Relaxed surfaces of CuAlZn2S4 (P-42m)

Miller indices refer to the conventional cell with roughly a = 5.4 Å, c = 5.3 Å. A slab's termination, or an adsorbate's site, needn't be the most stable one. Unless it was free, the lattice is the bulk crystal's, which may come from another functional.

A (001) slab (2 Al, 2 Cu, 8 S and 4 Zn atoms), relaxed in r2SCAN:
16
Lattice="5.3375 0 0 0 5.3375 0 0 0 24.7778" pbc="T T F"
Zn 0 2.669 8.214
S 3.774 1.239 8.374
S 1.563 4.098 8.374
Cu 0 0 9.617
Al 2.669 2.669 9.748
S 1.309 1.347 11.018
S 4.028 3.99 11.018
Zn 2.669 0 12.353
Zn 0 2.669 12.425
S 3.99 1.309 13.76
S 1.347 4.028 13.76
Al 2.669 2.669 15.03
Cu 0 0 15.16
S 1.239 1.563 16.404
S 4.098 3.774 16.404
Zn 2.669 0 16.564

A (001) slab with CO added as an adsorbate (4 Al, 1 C, 4 Cu, 1 O, 16 S and 8 Zn atoms), relaxed in r2SCAN with the first 18 atoms held:
34
Lattice="5.3375 5.3375 0 -5.3375 5.3375 0 0 0 24.7778" pbc="T T F"
Zn 0 2.669 6.964
Zn 0 8.006 6.964
S -3.774 4.098 7.124
S 1.563 4.098 7.124
S -1.563 6.577 7.124
S 3.774 6.577 7.124
Cu 0 0 8.367
Cu 0 5.338 8.367
Al -2.669 2.669 8.498
Al 2.669 2.669 8.498
S 1.309 1.347 9.768
S -1.309 3.99 9.768
S 1.309 6.685 9.768
S -1.309 9.328 9.768
Zn -2.669 5.338 11.103
Zn 2.669 5.338 11.103
Zn 0 2.669 11.175
Zn 0 8.006 11.175
S -3.959 3.999 12.527
S 1.332 4.039 12.492
S 4.011 6.626 12.499
S -1.351 6.654 12.518
Al 2.692 2.723 13.765
Al 2.684 7.928 13.796
Cu -5.282 5.341 13.89
Cu 0.018 5.342 13.929
S 1.241 1.613 15.13
S -1.317 9.258 15.123
S -1.264 3.782 15.157
Zn -2.734 5.321 15.218
S 1.19 6.935 15.159
Zn 2.243 5.097 15.622
C 1.282 4.081 17.273
O 0.975 3.588 18.235

A (001) slab (4 Al, 4 Cu, 16 S and 8 Zn atoms), relaxed in r2SCAN with the first 18 atoms held:
32
Lattice="5.3375 5.3375 0 -5.3375 5.3375 0 0 0 24.7778" pbc="T T F"
Zn 0 2.669 6.964
Zn 0 8.006 6.964
S -3.774 4.098 7.124
S 1.563 4.098 7.124
S -1.563 6.577 7.124
S 3.774 6.577 7.124
Cu 0 0 8.367
Cu 0 5.338 8.367
Al -2.669 2.669 8.498
Al 2.669 2.669 8.498
S 1.309 1.347 9.768
S -1.309 3.99 9.768
S 1.309 6.685 9.768
S -1.309 9.328 9.768
Zn -2.669 5.338 11.103
Zn 2.669 5.338 11.103
Zn 0 2.669 11.175
Zn 0 8.006 11.175
S -3.988 4.027 12.51
S 1.348 4.028 12.51
S -1.347 6.647 12.511
S 3.991 6.648 12.51
Al -2.665 2.67 13.782
Al -2.666 8.007 13.782
Cu -5.333 5.339 13.911
Cu 0.003 5.338 13.913
S 1.238 1.568 15.153
S -1.239 3.78 15.156
S 1.241 6.902 15.154
S -1.236 9.114 15.154
Zn -2.672 5.34 15.317
Zn 2.67 5.339 15.316

A (001) slab (4 Al, 4 Cu, 16 S and 8 Zn atoms), relaxed in HSE06+D4 with the first 18 atoms held:
32
Lattice="5.3375 5.3375 0 -5.3375 5.3375 0 0 0 24.7778" pbc="T T F"
Zn 0 2.669 6.964
Zn 0 8.006 6.964
S -3.774 4.098 7.124
S 1.563 4.098 7.124
S -1.563 6.577 7.124
S 3.774 6.577 7.124
Cu 0 0 8.367
Cu 0 5.338 8.367
Al -2.669 2.669 8.498
Al 2.669 2.669 8.498
S 1.309 1.347 9.768
S -1.309 3.99 9.768
S 1.309 6.685 9.768
S -1.309 9.328 9.768
Zn -2.669 5.338 11.103
Zn 2.669 5.338 11.103
Zn 0 2.669 11.175
Zn 0 8.006 11.175
S -3.979 4.02 12.493
S 1.359 4.02 12.493
S -1.359 6.655 12.493
S 3.979 6.655 12.493
Al -2.669 2.669 13.754
Al 2.669 2.669 13.754
Cu 0 0 13.874
Cu 0 5.338 13.874
S 1.244 1.576 15.119
S -1.244 3.761 15.119
S 1.244 6.914 15.119
S -1.244 9.099 15.119
Zn -2.669 5.338 15.288
Zn 2.669 5.338 15.288

A (001) slab with CO added as an adsorbate (4 Al, 1 C, 4 Cu, 1 O, 16 S and 8 Zn atoms), relaxed in HSE06+D4 with the first 18 atoms held:
34
Lattice="5.3375 5.3375 0 -5.3375 5.3375 0 0 0 24.7778" pbc="T T F"
Zn 0 2.669 6.964
Zn 0 8.006 6.964
S -3.774 4.098 7.124
S 1.563 4.098 7.124
S -1.563 6.577 7.124
S 3.774 6.577 7.124
Cu 0 0 8.367
Cu 0 5.338 8.367
Al -2.669 2.669 8.498
Al 2.669 2.669 8.498
S 1.309 1.347 9.768
S -1.309 3.99 9.768
S 1.309 6.685 9.768
S -1.309 9.328 9.768
Zn -2.669 5.338 11.103
Zn 2.669 5.338 11.103
Zn 0 2.669 11.175
Zn 0 8.006 11.175
S -3.993 4.031 12.482
S 1.387 3.994 12.509
S -1.341 6.637 12.484
S 3.975 6.661 12.497
Al -2.651 2.71 13.738
Al -2.657 7.939 13.768
Cu 0.005 0.008 13.877
Cu 0.026 5.337 13.854
S 1.202 1.601 15.127
S -1.298 3.862 15.096
S 1.252 6.944 15.097
S -1.256 9.097 15.121
Zn 2.645 5.335 15.2
Zn -2.997 5.148 15.54
C 1.231 9.421 17.268
O 0.835 8.955 18.205
